Relaxed structures from a DFT study of BBr adsorbed on Mo(110)

They can include metastable forms and reference structures, such as a clean host or a free molecule. Learned potentials proposed many of the starting structures, and made any amorphous part.

A slab (BBrMo64), relaxed in rev-vdW-DF2 with the first 32 atoms held:
66
Lattice="10.9074 0 0 -3.6358 10.2836 0 0 0 22.5" pbc="T T F"
Mo 0 0 6
Mo 2.727 0 6
Mo 5.454 0 6
Mo 8.181 0 6
Mo -0.909 2.571 6
Mo 1.818 2.571 6
Mo 4.545 2.571 6
Mo 7.272 2.571 6
Mo -1.818 5.142 6
Mo 0.909 5.142 6
Mo 3.636 5.142 6
Mo 6.363 5.142 6
Mo -2.727 7.713 6
Mo 0 7.713 6
Mo 2.727 7.713 6
Mo 5.454 7.713 6
Mo 0.909 1.285 8.226
Mo 3.636 1.285 8.226
Mo 6.363 1.285 8.226
Mo 9.089 1.285 8.226
Mo 0 3.856 8.226
Mo 2.727 3.856 8.226
Mo 5.454 3.856 8.226
Mo 8.181 3.856 8.226
Mo -0.909 6.427 8.226
Mo 1.818 6.427 8.226
Mo 4.545 6.427 8.226
Mo 7.272 6.427 8.226
Mo -1.818 8.998 8.226
Mo 0.909 8.998 8.226
Mo 3.636 8.998 8.226
Mo 6.363 8.998 8.226
Mo 1.819 2.572 10.442
Mo 3.658 5.174 10.422
Mo 2.714 0.009 10.474
Mo 5.441 0.01 10.47
Mo 8.17 0.002 10.465
Mo -0.896 2.562 10.474
Mo 4.542 2.576 10.477
Mo 7.275 2.571 10.457
Mo -1.805 5.133 10.47
Mo 0.915 5.141 10.477
Mo 6.371 5.138 10.462
Mo -2.722 7.704 10.465
Mo -0.001 7.717 10.457
Mo 2.72 7.719 10.463
Mo 5.459 7.72 10.465
Mo 7.257 10.264 10.454
Mo 0.852 1.205 12.65
Mo 3.605 1.327 12.647
Mo 6.354 1.288 12.605
Mo 9.035 1.29 12.599
Mo 0.05 3.842 12.646
Mo 5.48 3.849 12.602
Mo 2.765 3.911 12.629
Mo 8.209 3.851 12.6
Mo -0.904 6.42 12.605
Mo 4.54 6.42 12.588
Mo 7.268 6.423 12.599
Mo 1.803 6.451 12.602
Mo -1.796 8.948 12.599
Mo 0.894 9.024 12.601
Mo 3.633 8.993 12.599
Mo 6.344 8.972 12.585
B 1.845 2.608 13.997
Br 1.049 1.51 15.456

A slab (BBrMo64), relaxed in rev-vdW-DF2 with the first 32 atoms held:
66
Lattice="10.9074 0 0 -3.6358 10.2836 0 0 0 22.5" pbc="T T F"
Mo 0 0 6
Mo 2.727 0 6
Mo 5.454 0 6
Mo 8.181 0 6
Mo -0.909 2.571 6
Mo 1.818 2.571 6
Mo 4.545 2.571 6
Mo 7.272 2.571 6
Mo -1.818 5.142 6
Mo 0.909 5.142 6
Mo 3.636 5.142 6
Mo 6.363 5.142 6
Mo -2.727 7.713 6
Mo 0 7.713 6
Mo 2.727 7.713 6
Mo 5.454 7.713 6
Mo 0.909 1.285 8.226
Mo 3.636 1.285 8.226
Mo 6.363 1.285 8.226
Mo 9.089 1.285 8.226
Mo 0 3.856 8.226
Mo 2.727 3.856 8.226
Mo 5.454 3.856 8.226
Mo 8.181 3.856 8.226
Mo -0.909 6.427 8.226
Mo 1.818 6.427 8.226
Mo 4.545 6.427 8.226
Mo 7.272 6.427 8.226
Mo -1.818 8.998 8.226
Mo 0.909 8.998 8.226
Mo 3.636 8.998 8.226
Mo 6.363 8.998 8.226
Mo 9.996 2.573 10.449
Mo 0.933 5.175 10.423
Mo 4.522 10.25 10.423
Mo 2.707 0.014 10.479
Mo 5.443 0.004 10.466
Mo 10.9 0.002 10.474
Mo 1.814 2.577 10.474
Mo 4.544 2.572 10.459
Mo 7.277 2.563 10.473
Mo -1.809 5.14 10.473
Mo 3.651 5.139 10.462
Mo 6.385 5.126 10.483
Mo -0.008 7.721 10.466
Mo 2.729 7.711 10.461
Mo 5.462 7.7 10.462
Mo 8.179 7.713 10.459
Mo 9.023 1.181 12.577
Mo 3.601 1.297 12.601
Mo 6.336 1.285 12.602
Mo 2.78 3.845 12.609
Mo 5.46 3.847 12.604
Mo 0.076 3.954 12.576
Mo 1.818 6.436 12.583
Mo 4.541 6.43 12.604
Mo 7.283 6.424 12.604
Mo -0.917 6.452 12.603
Mo -1.841 9.027 12.601
Mo 0.917 8.992 12.604
Mo 3.628 8.995 12.583
Mo 6.391 8.951 12.609
Mo 0.834 1.338 12.701
Mo 8.222 3.826 12.718
B 9.968 2.593 13.914
Br 8.879 3.355 15.436

A slab (BBrMo64), relaxed in rev-vdW-DF2 with the first 32 atoms held:
66
Lattice="10.9074 0 0 -3.6358 10.2836 0 0 0 22.5" pbc="T T F"
Mo 0 0 6
Mo 2.727 0 6
Mo 5.454 0 6
Mo 8.181 0 6
Mo -0.909 2.571 6
Mo 1.818 2.571 6
Mo 4.545 2.571 6
Mo 7.272 2.571 6
Mo -1.818 5.142 6
Mo 0.909 5.142 6
Mo 3.636 5.142 6
Mo 6.363 5.142 6
Mo -2.727 7.713 6
Mo 0 7.713 6
Mo 2.727 7.713 6
Mo 5.454 7.713 6
Mo 0.909 1.285 8.226
Mo 3.636 1.285 8.226
Mo 6.363 1.285 8.226
Mo 9.089 1.285 8.226
Mo 0 3.856 8.226
Mo 2.727 3.856 8.226
Mo 5.454 3.856 8.226
Mo 8.181 3.856 8.226
Mo -0.909 6.427 8.226
Mo 1.818 6.427 8.226
Mo 4.545 6.427 8.226
Mo 7.272 6.427 8.226
Mo -1.818 8.998 8.226
Mo 0.909 8.998 8.226
Mo 3.636 8.998 8.226
Mo 6.363 8.998 8.226
Mo 6.379 5.169 10.44
Mo -0.939 10.244 10.414
Mo 5.439 -0.001 10.464
Mo 8.161 0.014 10.474
Mo 10.894 0.003 10.46
Mo -0.908 2.57 10.455
Mo 1.82 2.564 10.475
Mo 4.547 2.57 10.454
Mo 7.262 2.576 10.483
Mo -1.806 5.138 10.468
Mo 0.925 5.128 10.474
Mo 3.649 5.135 10.476
Mo 0.006 7.702 10.464
Mo 2.726 7.713 10.458
Mo 5.447 7.724 10.462
Mo 8.175 7.706 10.463
Mo 3.578 1.177 12.584
Mo 0.873 1.294 12.605
Mo 9.101 1.286 12.602
Mo 0.036 3.847 12.61
Mo 8.232 3.858 12.584
Mo 5.498 3.975 12.629
Mo -0.909 6.434 12.603
Mo 1.84 6.414 12.604
Mo 4.532 6.478 12.604
Mo 7.29 6.456 12.588
Mo -1.82 8.991 12.581
Mo 0.919 8.972 12.612
Mo 3.619 9.026 12.601
Mo 6.364 9.003 12.604
Mo 6.345 1.322 12.691
Mo 2.765 3.836 12.688
B 4.417 2.586 13.906
Br 6.06 2.816 15.13
